Relaxed structures from a DFT study of these cases:
- W on Ga's site with added H near the interface of amorphous HfO2 on amorphous InGaZnO4
- W on Ga's site near the interface of amorphous HfO2 on amorphous InGaZnO4

They can include metastable forms and reference structures, such as a clean host or a free molecule. Learned potentials proposed many of the starting structures, and made any amorphous part.

A periodic cell (Ga19HHf40In20O160WZn20, charge +4), relaxed in r2SCAN:
261
Lattice="11 0 0 0 11 0 0 0 26.3517" pbc="T T T"
O 7.827 1.069 0.094
O 5.993 8.446 0.139
In 1.678 9.366 0.221
O 4.354 5.716 0.444
O 5.146 0.128 0.49
Ga 0.855 4.358 0.721
O 3.386 8.313 0.664
In 9.511 2.183 0.853
O 10.381 5.64 0.881
Zn 5.175 2.053 0.977
O 0.183 7.99 1.146
O 7.159 5.49 1.624
Zn 6.921 7.54 1.603
O 7.605 9.796 1.571
In 4.813 9.593 1.828
In 1.872 1.08 1.884
In 9.668 9.534 1.868
O 0.717 10.323 1.887
O 0.714 2.852 1.979
Zn 7.213 0.62 2.083
O 1.802 5.364 2.05
In 3.569 6.648 2.124
O 3.623 2.222 2.232
Ga 8.973 5.55 2.185
O 8.725 7.466 2.343
O 6.503 2.455 2.41
Ga 0.618 6.804 2.51
O 9.209 3.727 2.578
O 9.172 0.981 2.697
Zn 6.075 4.288 2.667
O 5.269 7.753 2.81
Zn 2.94 3.852 2.942
O 3.2 10.5 2.857
O 1.986 7.829 3.18
O 4.536 4.943 3.547
O 5.835 10.877 3.464
Ga 1.639 9.638 3.555
Zn 4.246 1.018 3.699
Zn 8.114 2.54 3.705
O 10.421 5.958 3.668
In 0.073 3.877 3.751
O 10.237 9.293 3.962
O 1.214 0.613 4.111
In 10.166 0.397 4.546
O 7.574 5.919 4.549
In 9.005 7.593 4.524
O 1.952 3.932 4.655
In 5.658 6.969 4.7
Ga 6.78 10.267 4.889
O 7.12 8.515 5.075
O 10.194 2.652 5.174
O 6.994 3.099 5.184
O 3.582 6.646 5.187
O 8.192 0.453 5.303
O 3.776 1.815 5.454
O 2.023 9.403 5.455
In 3.617 4.593 5.674
Ga 7.265 4.742 5.91
In 2.016 0.626 6.048
Zn 5.564 2.067 5.959
Ga 2.914 7.967 6.187
O 5.945 0.039 6.412
O 5.583 5.373 6.445
O 9.872 7.547 6.483
O 10.939 10.772 6.518
Zn 0.307 8.846 6.615
Ga 10.704 3.101 6.864
O 4.647 8.392 6.858
Ga 7.883 0.972 7.035
O 8.345 4.976 7.418
O 1.046 1.947 7.548
O 0.099 4.79 7.482
Ga 4.785 10.092 7.454
Ga 9.804 6.134 7.595
O 1.763 7.543 7.565
O 6.628 2.236 7.697
Zn 5.441 6.839 7.745
O 3.064 10.718 7.734
O 9.282 2.204 7.767
O 3.185 4.285 7.821
Zn 1.751 5.681 8.139
O 8.452 10.707 8.269
In 10.478 0.476 8.441
Zn 2.303 2.673 8.743
In 7.914 3.482 8.85
O 7.021 7.319 8.784
O 0.526 9.646 8.999
Zn 5.654 1.319 9.06
O 5.564 10.385 9.134
In 7.528 9.202 9.243
Ga 2.334 9.817 9.18
Ga 4.393 4.333 9.417
O 4.499 6.209 9.375
O 10.152 6.729 9.399
O 4.164 2.432 9.474
O 3.672 8.676 9.884
O 6.257 4.318 9.988
O 2.094 5.486 10.108
Ga 10.821 8.37 10.152
O 10.341 1.033 10.435
O 7.176 1.537 10.438
In 6.337 6.459 10.585
Ga 3.065 6.993 10.574
O 2.893 10.913 10.615
O 1.654 2.564 10.678
O 8.892 3.892 10.658
O 9.161 9.137 10.715
Ga 9.606 5.627 10.808
H 6.473 1.171 11.051
O 1.403 7.988 11.073
O 6.214 8.889 11.098
W 4.662 9.865 11.104
In 8.74 0.383 11.47
Zn 0.926 0.65 11.534
In 3.549 1.873 11.472
Ga 1.702 4.272 11.471
O 5.224 0.528 11.601
O 3.734 4.028 11.569
O 8.176 6.451 11.607
Zn 7.05 3.346 11.719
O 10.973 4.993 11.867
O 4.557 6.767 11.915
In 9.902 3.15 12.528
O 0.337 10.017 12.518
O 4.045 9.34 12.695
Ga 4.464 5.142 12.814
In 8.672 8.425 12.773
O 8.125 2.052 12.852
O 6.186 4.47 13.032
Ga 1.083 8.37 12.966
O 0.157 1.662 13.143
O 8.103 10.427 13.144
O 2.943 1.014 13.282
O 10.46 7.426 13.272
O 1.629 3.994 13.382
O 2.01 6.761 13.466
Zn 5.377 7.937 13.49
Zn 7.723 5.711 13.648
O 7.154 7.546 13.773
O 9.436 4.618 13.935
Hf 0.308 5.65 14.091
Zn 10.751 10.882 14.094
Hf 1.804 2.259 14.418
Zn 3.194 10.351 14.356
O 4.224 5.525 14.589
Hf 7.731 0.958 14.743
O 1.829 8.921 14.743
O 5.958 2.291 15.11
O 4.629 8.236 15.205
Hf 2.936 7.129 15.305
O 9.406 0.072 15.411
Hf 5.555 4.219 15.429
O 7.247 5.193 15.537
O 1.067 0.393 15.574
O 8.779 2.465 15.736
O 3.296 2.81 15.733
O 0.524 2.923 15.778
O 1.667 5.556 15.818
O 10.234 6.068 15.797
O 6.468 10.866 15.836
O 3.896 10.655 16.096
Hf 9.064 4.432 16.176
Hf 4.777 1.345 16.55
Hf 10.386 1.421 16.727
Hf 5.679 9.168 16.744
Hf 1.109 9.682 16.817
O 7.349 8.108 16.968
O 2.215 7.833 17.098
O 10.638 8.234 17.168
O 5.363 4.355 17.349
Hf 1.897 3.475 17.37
Hf 0.507 6.396 17.435
O 10.785 4.292 17.561
O 4.897 7.46 17.817
O 10.506 10.658 17.82
O 8.197 4.77 17.919
O 5.941 1.546 18.103
O 3.495 2.346 18.224
Hf 6.617 6.224 18.176
Hf 8.902 8.785 18.175
O 1.039 1.926 18.264
O 9.325 2.01 18.334
O 2.273 10.264 18.254
O 2.037 5.204 18.517
O 5.107 9.947 18.575
O 7.932 10.466 18.628
Hf 3.481 8.533 19.031
Hf 5.206 3.284 19.205
O 8.01 7.251 19.239
Hf 9.766 3.844 19.302
O 10.518 6.123 19.278
Hf 2.544 0.866 19.619
Hf 9.58 0.452 19.665
O 5.728 5.395 19.711
O 1.6 7.822 19.684
Hf 6.278 0.272 19.817
O 9.918 8.966 19.973
O 6.811 2.593 20.224
O 4.524 1.318 20.349
Hf 1.326 5.812 20.374
O 0.48 0.231 20.532
O 8.556 4.833 20.505
O 0.407 4.032 20.629
O 2.948 9.999 20.58
O 4.207 7.659 20.666
O 9.649 2.257 20.773
O 4.107 3.873 20.792
Hf 9.199 6.726 20.914
O 8.057 0.23 20.992
Hf 0.717 9.182 21.045
O 2.23 2.026 21.295
O 5.946 9.948 21.478
Hf 4.617 5.767 21.606
O 0.105 7.031 21.731
Hf 7.525 3.604 21.794
Hf 0.352 2.257 21.857
O 7.885 7.86 21.895
O 2.494 5.963 21.976
Hf 4.082 2.372 22.312
O 6.455 5.251 22.285
Hf 4.121 9.266 22.255
Hf 7.847 9.811 22.437
O 2.025 8.724 22.577
O 10.05 9.599 22.555
O 3.984 0.268 22.831
O 8.893 5.607 22.842
O 6.114 2.466 22.898
O 5.031 7.43 23.094
O 4.097 4.326 23.206
O 8.681 2.893 23.298
O 0.58 0.84 23.435
Hf 1.495 6.994 23.448
O 0.384 3.43 23.491
Hf 7.213 6.744 23.563
O 8.479 0.119 24.052
O 7.206 8.772 24.15
O 3.22 2.155 24.285
Hf 9.669 4.43 24.348
Hf 10.372 10.447 24.374
O 3.904 9.306 24.501
O 6.085 0.313 24.575
Hf 7.259 2.012 24.595
O 0.055 6.05 24.574
O 2.912 6.38 24.713
Hf 4.09 0.277 24.86
O 5.843 5.876 24.877
O 0.576 8.654 24.884
Hf 1.175 2.1 24.982
Hf 3.971 4.373 25.171
O 8.466 6.357 25.256
Hf 4.541 7.466 25.291
O 8.229 3.604 25.647
O 5.538 3.086 25.722
Hf 7.244 10.044 25.81
O 10.77 0.832 25.917
O 10.734 3.376 25.91
Hf 10.134 7.293 25.86
O 9.273 9.265 25.93
O 2.242 3.711 26.023
O 2.352 0.423 26.125
Zn 6.867 4.879 26.173

A periodic cell (Ga19HHf40In20O160WZn20, charge +4), relaxed in r2SCAN:
261
Lattice="11 0 0 0 11 0 0 0 26.3517" pbc="T T T"
O 7.829 1.078 0.091
O 5.99 8.453 0.139
In 1.671 9.377 0.232
O 4.344 5.731 0.439
O 5.152 0.125 0.486
Ga 0.845 4.373 0.724
O 3.382 8.325 0.671
In 9.511 2.188 0.858
O 10.373 5.656 0.903
Zn 5.182 2.049 0.962
O 0.169 8.003 1.163
O 7.146 5.483 1.634
Zn 6.907 7.531 1.589
O 7.607 9.801 1.57
In 4.816 9.599 1.833
In 1.868 1.097 1.885
In 9.661 9.532 1.88
O 0.709 10.329 1.911
O 0.702 2.862 1.977
Zn 7.221 0.616 2.1
O 1.789 5.383 2.058
In 3.571 6.654 2.13
O 3.625 2.239 2.212
Ga 8.959 5.563 2.196
O 6.505 2.434 2.403
O 8.697 7.465 2.361
Ga 0.614 6.825 2.535
O 9.211 3.75 2.591
O 9.165 0.99 2.719
Zn 6.074 4.254 2.667
O 5.277 7.758 2.82
O 3.209 10.537 2.849
Zn 2.94 3.866 2.928
O 1.993 7.849 3.188
O 4.546 4.948 3.525
O 5.837 10.865 3.476
Ga 1.672 9.666 3.557
Zn 4.28 1.058 3.685
Zn 8.127 2.551 3.723
O 10.425 6.005 3.727
In 0.07 3.892 3.757
O 10.18 9.275 3.997
O 1.192 0.623 4.118
In 8.965 7.614 4.542
In 10.148 0.387 4.573
O 1.951 3.929 4.632
O 7.627 5.915 4.61
In 5.67 6.913 4.688
Ga 6.744 10.252 4.922
O 10.159 2.645 5.147
O 6.961 3.103 5.155
O 3.598 6.622 5.161
O 7.094 8.497 5.151
O 8.186 0.39 5.362
O 3.786 1.862 5.431
O 2.04 9.439 5.438
In 3.62 4.56 5.67
In 2.031 0.652 6.033
Zn 5.558 2.052 6.022
Ga 7.278 4.705 5.953
Ga 2.893 7.957 6.111
O 5.921 -0.001 6.442
O 5.588 5.362 6.421
O 10.91 10.754 6.543
Zn 0.356 8.869 6.74
Ga 10.668 3.077 6.841
O 9.603 7.729 6.853
O 4.566 8.396 6.885
Ga 7.864 0.932 7.088
O 0.143 4.786 7.353
O 8.389 4.889 7.443
O 1.638 7.443 7.367
O 1.044 1.958 7.517
Ga 4.75 10.088 7.499
Ga 9.839 6.045 7.613
O 6.611 2.203 7.687
Zn 5.364 6.829 7.716
O 3.022 10.757 7.72
O 9.291 2.155 7.761
O 3.21 4.303 7.81
Zn 1.784 5.665 8.129
O 8.436 10.696 8.383
In 10.531 0.51 8.465
In 8.376 8.674 8.493
Zn 2.308 2.708 8.716
O 6.987 7.282 8.688
In 7.911 3.396 8.935
O 0.573 9.572 8.941
Zn 5.711 1.357 9.224
Ga 2.359 9.937 9.229
O 5.32 10.485 9.199
O 4.503 6.227 9.371
O 10.237 6.673 9.393
O 4.151 2.441 9.46
Ga 4.431 4.332 9.458
O 3.653 8.712 9.883
O 6.28 4.379 9.991
O 2.082 5.563 10.097
Ga 10.965 8.313 10.178
O 7.251 1.789 10.312
O 10.278 0.91 10.479
In 6.395 6.502 10.534
O 9.239 8.992 10.525
O 1.624 2.636 10.595
O 9.086 3.842 10.596
Ga 3.121 7.016 10.593
O 2.597 10.954 10.733
Ga 9.716 5.553 10.807
W 4.813 9.83 11.035
In 8.436 0.303 11.118
O 6.301 8.861 11.131
O 1.472 7.995 11.167
In 3.465 1.806 11.425
Ga 1.752 4.28 11.433
O 3.76 4.024 11.512
O 8.248 6.375 11.537
Zn 0.824 0.401 11.551
O 5.238 0.502 11.563
Zn 6.901 3.099 11.749
O 0.052 4.952 11.91
O 4.614 6.731 11.905
In 9.914 3.013 12.419
In 8.821 8.275 12.591
O 4.096 9.319 12.645
O 0.04 9.817 12.574
Ga 4.518 5.089 12.778
O 8.155 1.879 12.854
H 7.027 9.971 12.886
O 7.945 10.271 12.932
O 6.216 4.361 13.027
Ga 1.066 8.298 13.041
O 0.247 1.586 13.084
O 3.076 1.028 13.338
O 10.496 7.257 13.265
O 1.737 3.933 13.365
O 2.03 6.697 13.515
Zn 5.403 7.878 13.463
Zn 7.774 5.649 13.563
O 7.222 7.529 13.634
O 9.47 4.497 13.9
Hf 0.371 5.504 14.08
Zn 10.743 10.881 14.1
Zn 3.335 10.276 14.276
Hf 1.832 2.205 14.396
O 4.275 5.519 14.553
O 1.861 8.913 14.72
Hf 7.703 1.092 14.784
O 5.943 2.314 15.148
O 4.659 8.217 15.18
O 9.351 0.122 15.341
Hf 2.967 7.092 15.308
Hf 5.59 4.25 15.435
O 7.284 5.215 15.478
O 1.035 0.381 15.568
O 0.501 2.938 15.718
O 6.442 10.849 15.74
O 8.733 2.494 15.811
O 3.28 2.795 15.756
O 10.3 6.039 15.765
O 1.74 5.486 15.869
O 3.872 10.635 16.085
Hf 9.082 4.463 16.156
Hf 4.722 1.345 16.545
Hf 10.393 1.429 16.718
Hf 5.684 9.181 16.721
Hf 1.126 9.679 16.794
O 7.352 8.118 16.961
O 2.22 7.826 17.083
O 10.647 8.229 17.148
Hf 1.893 3.501 17.332
O 5.389 4.405 17.354
Hf 0.527 6.394 17.427
O 10.796 4.288 17.563
O 4.896 7.471 17.805
O 10.489 10.652 17.779
O 8.21 4.813 17.898
O 5.919 1.552 18.077
O 1.043 1.914 18.199
O 3.486 2.373 18.233
Hf 6.619 6.248 18.19
Hf 8.914 8.801 18.155
O 9.341 2.011 18.34
O 2.266 10.266 18.251
O 2.044 5.207 18.532
O 5.108 9.957 18.558
O 7.928 10.479 18.608
Hf 3.485 8.541 19.022
Hf 5.201 3.299 19.194
O 8.021 7.279 19.241
Hf 9.763 3.85 19.295
O 10.522 6.136 19.27
Hf 2.534 0.879 19.608
Hf 9.579 0.449 19.66
O 5.73 5.414 19.722
O 1.604 7.83 19.679
Hf 6.272 0.281 19.8
O 9.928 9.012 19.954
O 6.808 2.6 20.204
O 4.52 1.323 20.341
Hf 1.324 5.819 20.369
O 0.487 0.251 20.516
O 8.55 4.843 20.498
O 0.398 4.04 20.626
O 2.943 10.01 20.575
O 4.209 7.672 20.662
O 9.642 2.262 20.775
O 4.118 3.88 20.793
Hf 9.199 6.731 20.91
O 8.051 0.235 20.979
Hf 0.727 9.195 21.032
O 2.226 2.042 21.286
O 5.942 9.959 21.47
Hf 4.618 5.777 21.607
O 0.103 7.05 21.725
Hf 7.519 3.606 21.782
Hf 0.346 2.266 21.853
O 7.889 7.871 21.893
O 2.492 5.974 21.974
Hf 4.12 9.275 22.248
Hf 4.078 2.378 22.307
O 6.457 5.255 22.289
Hf 7.844 9.822 22.43
O 2.024 8.735 22.575
O 10.049 9.616 22.551
O 3.978 0.277 22.829
O 8.898 5.623 22.839
O 6.112 2.47 22.888
O 5.032 7.438 23.09
O 4.094 4.332 23.205
O 8.675 2.906 23.292
O 0.576 0.852 23.435
Hf 1.49 7.006 23.443
O 0.378 3.44 23.491
Hf 7.213 6.755 23.561
O 8.475 0.13 24.049
O 7.201 8.785 24.146
O 3.213 2.163 24.287
Hf 9.663 4.442 24.344
Hf 10.369 10.455 24.371
O 3.904 9.314 24.498
O 6.08 0.328 24.573
Hf 7.258 2.023 24.59
O 0.055 6.06 24.581
O 2.909 6.391 24.706
Hf 4.085 0.283 24.858
O 5.843 5.889 24.879
O 0.575 8.664 24.892
Hf 1.169 2.114 24.981
Hf 3.963 4.383 25.169
O 8.466 6.368 25.256
Hf 4.537 7.475 25.289
O 8.223 3.616 25.642
O 5.535 3.099 25.717
Hf 7.24 10.056 25.808
O 10.769 0.842 25.92
O 10.725 3.391 25.912
Hf 10.133 7.302 25.865
O 9.27 9.272 25.929
O 2.233 3.726 26.025
O 2.349 0.428 26.131
Zn 6.857 4.882 26.175

A periodic cell (Ga19HHf40In20O160WZn20, charge +4), relaxed in r2SCAN:
261
Lattice="11 0 0 0 11 0 0 0 26.3517" pbc="T T T"
O 7.873 1.066 0.085
O 6.035 8.443 0.126
In 1.702 9.361 0.23
O 4.409 5.703 0.446
O 5.189 0.124 0.498
Ga 0.891 4.35 0.706
O 3.422 8.315 0.655
In 9.557 2.166 0.847
O 10.426 5.641 0.874
Zn 5.208 2.053 0.962
O 0.18 8.005 1.157
O 7.198 5.467 1.595
Zn 6.938 7.501 1.569
O 7.641 9.794 1.569
In 4.863 9.587 1.829
In 1.907 1.084 1.883
In 9.687 9.529 1.896
O 0.734 10.319 1.917
O 0.739 2.847 1.975
O 1.833 5.366 2.032
Zn 7.237 0.62 2.076
Ga 9.009 5.528 2.145
In 3.592 6.65 2.096
O 3.66 2.218 2.226
O 8.737 7.452 2.331
O 6.519 2.454 2.414
Ga 0.64 6.796 2.493
O 9.23 3.709 2.57
O 9.192 0.971 2.685
Zn 6.101 4.297 2.658
O 5.296 7.734 2.796
Zn 2.973 3.854 2.914
O 3.246 10.504 2.858
O 2.01 7.835 3.149
Ga 1.699 9.654 3.526
O 5.87 10.868 3.463
O 4.568 4.941 3.55
O 10.437 5.951 3.643
Zn 4.298 1.029 3.702
Zn 8.085 2.585 3.713
In 0.098 3.884 3.745
O 1.239 0.613 4.118
O 10.196 9.293 4.076
In 10.162 0.51 4.53
In 8.936 7.515 4.487
O 1.981 3.917 4.615
O 7.549 5.859 4.557
In 5.652 6.936 4.689
Ga 6.804 10.259 4.903
O 7.104 8.491 5.06
O 10.227 2.691 5.189
O 6.98 3.102 5.215
O 3.562 6.624 5.151
O 8.196 0.46 5.328
O 1.915 9.337 5.427
O 3.782 1.81 5.451
In 3.63 4.574 5.649
Zn 5.545 2.075 6.033
Ga 7.26 4.73 5.98
In 2.001 0.702 6.075
Ga 2.914 7.967 6.103
Zn 0.009 8.994 6.058
O 5.952 0.032 6.411
O 9.889 7.491 6.403
O 5.58 5.415 6.477
O 10.931 10.876 6.488
O 4.627 8.451 6.797
Ga 10.707 3.114 6.905
Ga 7.829 0.983 7.068
O 0.127 4.829 7.471
O 8.359 4.961 7.472
Ga 4.76 10.152 7.455
O 1.07 1.992 7.606
Ga 9.801 6.151 7.614
O 6.551 2.23 7.732
O 9.284 2.188 7.746
O 3.187 4.28 7.746
Zn 5.444 6.945 7.738
O 1.994 7.557 7.692
O 2.98 10.604 7.678
Zn 1.754 5.636 8.229
O 8.41 10.703 8.282
In 10.466 0.436 8.452
Ga 2.214 9.184 8.625
O 6.978 7.415 8.825
Zn 2.24 2.683 8.918
In 7.954 3.408 8.934
O 0.501 9.631 9.019
Ga 4.452 4.406 9.185
O 5.428 10.468 9.175
Zn 5.682 1.447 9.342
O 4.488 6.27 9.338
O 10.173 6.767 9.382
In 7.474 9.279 9.368
O 4.106 2.589 9.624
O 3.586 8.702 9.846
O 6.232 4.401 9.927
O 2.202 5.407 10.145
Ga 10.805 8.422 10.208
O 7.286 1.862 10.317
O 10.288 1.012 10.418
In 6.353 6.449 10.585
Ga 3.097 6.985 10.605
O 2.761 0.024 10.688
O 8.955 3.985 10.7
O 9.158 9.14 10.747
O 1.601 2.628 10.821
Ga 9.615 5.709 10.815
W 4.32 10.158 10.964
O 1.381 7.893 11.087
O 6.23 9.144 11.202
In 8.55 0.592 11.384
Zn 0.851 0.657 11.526
O 5.156 0.692 11.513
Ga 1.655 4.353 11.624
O 8.181 6.531 11.624
In 3.525 2.063 11.678
Zn 6.93 3.301 11.701
O 10.975 5.166 11.92
O 4.603 6.822 11.908
H 6.719 9.688 11.922
O 3.527 4.092 12.049
O 0.327 9.954 12.474
In 9.876 3.229 12.552
O 4.019 9.441 12.602
In 8.703 8.456 12.773
O 8.046 2.101 12.889
Ga 4.519 5.277 12.932
O 7.734 10.415 12.882
O 6.23 4.537 13.04
Ga 1.115 8.331 12.966
O 10.93 1.57 13.123
O 2.776 1.062 13.341
O 10.458 7.491 13.396
Zn 5.417 8.152 13.392
O 1.253 3.907 13.538
O 2.063 6.706 13.46
Zn 7.751 5.786 13.74
O 7.156 7.621 13.804
O 9.407 4.631 14.006
Zn 10.534 10.768 13.975
Hf 0.275 5.704 14.168
Zn 3.218 10.338 14.279
Hf 1.509 2.149 14.518
Hf 7.414 0.967 14.607
O 4.332 5.578 14.732
O 1.856 8.896 14.71
O 5.668 2.269 15.018
O 4.645 8.372 15.15
O 9.058 10.919 15.194
Hf 3.002 7.155 15.305
Hf 5.682 4.229 15.438
O 0.749 0.348 15.503
O 7.355 5.197 15.643
O 8.415 2.353 15.715
O 6.122 10.845 15.712
O 2.933 2.691 15.85
O 1.666 5.652 15.822
O 0.083 2.817 15.86
O 10.217 6.018 15.906
O 3.392 10.766 16.128
Hf 9.2 4.269 16.215
Hf 10.006 1.184 16.535
Hf 4.572 1.3 16.547
Hf 5.815 9.046 16.742
Hf 1.268 9.741 16.778
O 7.498 8.077 16.908
O 2.373 7.885 17.117
O 10.787 8.258 17.136
O 5.386 4.246 17.334
Hf 1.809 3.385 17.519
Hf 0.594 6.416 17.469
O 10.901 4.335 17.637
O 5.035 7.384 17.765
O 10.495 10.624 17.757
O 8.303 4.655 17.946
O 5.884 1.47 18.037
Hf 9.025 8.761 18.145
Hf 6.75 6.129 18.154
O 9.361 2.008 18.254
O 3.496 2.284 18.265
O 2.232 10.262 18.373
O 5.137 9.895 18.505
O 7.988 10.439 18.53
O 1.051 1.991 18.643
O 2.124 5.171 18.556
Hf 3.548 8.505 19.016
Hf 5.239 3.212 19.179
O 8.103 7.208 19.201
Hf 9.844 3.795 19.311
O 10.585 6.132 19.309
Hf 9.685 0.435 19.622
Hf 2.579 0.855 19.693
O 5.837 5.307 19.679
O 1.666 7.781 19.674
Hf 6.335 0.248 19.753
O 9.992 8.983 19.95
O 6.867 2.508 20.168
O 4.583 1.284 20.367
Hf 1.392 5.786 20.392
O 8.635 4.791 20.526
O 0.527 0.186 20.603
O 4.288 7.595 20.623
O 3.027 9.935 20.602
O 9.709 2.211 20.73
O 0.437 4.043 20.712
O 4.175 3.838 20.791
O 8.134 0.171 20.908
Hf 9.263 6.693 20.919
Hf 0.795 9.141 21.036
O 2.285 2.005 21.381
O 6 9.937 21.437
Hf 4.685 5.73 21.584
Hf 7.546 3.555 21.739
O 0.17 7.036 21.74
Hf 0.391 2.237 21.861
O 7.919 7.846 21.856
O 2.565 5.95 21.99
Hf 4.193 9.249 22.247
Hf 4.139 2.346 22.324
O 6.524 5.224 22.274
Hf 7.909 9.793 22.393
O 2.088 8.706 22.591
O 10.082 9.564 22.568
O 4.046 0.243 22.84
O 6.176 2.432 22.884
O 8.969 5.654 22.851
O 5.086 7.41 23.077
O 8.742 2.896 23.233
O 4.161 4.301 23.206
Hf 1.552 6.981 23.45
O 0.619 0.825 23.451
O 0.435 3.409 23.504
Hf 7.263 6.743 23.548
O 8.522 0.137 24.021
O 7.257 8.777 24.123
O 3.275 2.132 24.306
Hf 9.727 4.421 24.312
Hf 10.408 10.433 24.365
O 3.965 9.286 24.497
O 6.129 0.312 24.585
Hf 7.336 1.988 24.56
O 0.109 6.039 24.582
O 2.964 6.358 24.72
Hf 4.137 0.254 24.868
O 5.893 5.872 24.866
O 0.619 8.647 24.889
Hf 1.219 2.084 24.988
Hf 4.014 4.361 25.167
O 8.501 6.371 25.259
Hf 4.59 7.453 25.276
O 8.28 3.595 25.592
O 5.591 3.095 25.725
Hf 10.168 7.292 25.845
Hf 7.289 10.035 25.798
O 10.818 0.817 25.93
O 10.77 3.368 25.906
O 9.308 9.269 25.918
O 2.287 3.696 26.028
O 2.394 0.4 26.143
Zn 6.899 4.837 26.145
